Relaxed surfaces of LaYO2 (R-3m)

Miller indices refer to the conventional cell with roughly a = 3.8 Å, c = 19.5 Å. A slab's termination, or an adsorbate's site, needn't be the most stable one. Unless it was free, the lattice is the bulk crystal's, which may come from another functional.

A (1 0 -1 10) slab (7 La, 14 O and 7 Y atoms), relaxed in r2SCAN:
28
Lattice="3.8571 0 0 0 12.893 0 0 0 26.1284" pbc="T T F"
Y 1.929 2.219 8.192
La 0 8.506 8.244
O 0 10.698 8.396
O 1.929 8.871 9.335
La 1.929 11.324 9.673
O 1.929 0.964 9.8
Y 0 4.865 9.816
O 0 7.022 10.271
Y 1.929 7.637 11.243
O 0 11.841 11.209
La 0 1.321 11.421
O 0 3.814 11.61
O 1.929 1.782 12.902
La 1.929 4.239 13.064
Y 0 10.685 13.064
O 1.929 6.695 13.226
O 0 4.664 14.518
La 0 7.157 14.707
Y 1.929 0.84 14.885
O 0 9.53 14.919
O 0 1.456 15.857
Y 0 3.613 16.313
O 1.929 7.514 16.328
La 1.929 10.046 16.456
O 1.929 12.499 16.794
O 0 10.672 17.732
Y 1.929 6.259 17.936
La 0 12.865 17.885

A (10-10) slab (10 La, 20 O and 10 Y atoms), relaxed in r2SCAN:
40
Lattice="3.8571 0 0 0 19.501 0 0 0 25.661" pbc="T T F"
Y 0 9.54 7.831
La 0 19.487 7.925
O 0 7.518 7.999
O 1.929 18.516 8.67
La 1.929 6.374 8.91
Y 1.929 16.238 8.99
O 1.929 14.168 9.245
O 0 10.281 9.799
O 0 0.921 9.934
O 0 5.29 9.978
Y 0 3.143 10.074
La 0 13.033 10.161
O 1.929 7.577 10.894
Y 1.929 9.854 10.963
La 1.929 19.429 11.204
O 1.929 12.023 11.266
La 0 6.554 12.208
Y 0 16.272 12.333
O 0 18.478 12.313
O 0 14.058 12.351
O 1.929 1.023 13.348
Y 1.929 3.229 13.328
O 1.929 5.443 13.31
La 1.929 12.947 13.453
O 0 7.478 14.395
La 0 0.072 14.457
Y 0 9.647 14.698
O 0 11.924 14.767
La 1.929 6.468 15.5
Y 1.929 16.358 15.588
O 1.929 14.211 15.683
O 1.929 18.58 15.727
O 1.929 9.22 15.862
O 0 5.333 16.416
Y 0 3.263 16.671
La 0 13.127 16.751
O 0 0.985 16.991
La 1.929 0.014 17.736
O 1.929 11.983 17.662
Y 1.929 9.961 17.83

A (01-11) slab (20 La, 40 O and 20 Y atoms), relaxed in r2SCAN:
80
Lattice="3.8571 0 0 0 39.5699 0 0 0 26.6146" pbc="T T F"
La 0 0.079 8.046
O 0 14.178 8.142
O 1.929 34.209 8.174
Y 0 16.195 8.331
Y 1.929 36.299 8.426
O 1.929 38.573 8.595
La 1.929 12.918 8.91
La 0 32.987 8.871
O 0 7.382 9.341
O 1.929 27.287 9.298
Y 0 9.504 9.532
Y 1.929 29.412 9.481
O 1.929 31.588 9.633
O 0 11.672 9.741
La 1.929 6.21 10.052
La 0 26.122 10.06
O 0 0.584 10.213
O 0 16.577 10.4
O 1.929 20.473 10.503
Y 0 2.757 10.69
Y 1.929 22.584 10.695
O 1.929 24.755 10.892
O 0 4.876 10.957
O 1.929 13.74 11.058
O 0 33.529 11.137
La 0 19.229 11.209
La 1.929 38.961 11.276
Y 1.929 15.969 11.479
Y 0 35.678 11.64
O 1.929 18.041 12.145
La 1.929 32.227 12.076
La 0 12.497 12.174
O 0 37.788 12.172
O 1.929 6.867 12.33
O 0 26.698 12.338
Y 1.929 9.049 12.713
Y 0 28.882 12.705
O 0 31.053 13.012
O 1.929 11.227 13.064
La 0 5.648 13.318
La 1.929 25.447 13.296
O 1.929 0.043 13.603
O 0 19.868 13.55
Y 1.929 2.213 13.91
Y 0 22.046 13.901
O 1.929 4.397 14.276
O 0 24.228 14.284
La 1.929 18.598 14.441
O 1.929 32.877 14.442
O 0 13.054 14.469
La 0 38.438 14.538
Y 1.929 34.987 14.975
Y 0 15.126 15.136
La 0 31.704 15.339
La 1.929 11.866 15.406
O 1.929 37.136 15.478
O 0 17.355 15.557
O 0 6.34 15.722
O 1.929 26.219 15.658
Y 0 8.511 15.919
Y 1.929 28.338 15.924
O 0 10.622 16.112
O 1.929 14.518 16.215
O 1.929 30.511 16.402
La 1.929 4.973 16.554
La 0 24.885 16.563
O 1.929 19.424 16.873
O 0 39.077 16.981
Y 0 1.683 17.133
Y 1.929 21.591 17.083
O 0 3.808 17.317
O 1.929 23.713 17.274
La 0 18.177 17.705
La 1.929 37.678 17.743
O 0 32.092 18.02
Y 0 34.366 18.189
Y 1.929 14.9 18.284
O 0 36.456 18.44
O 1.929 16.917 18.473
La 1.929 31.016 18.568
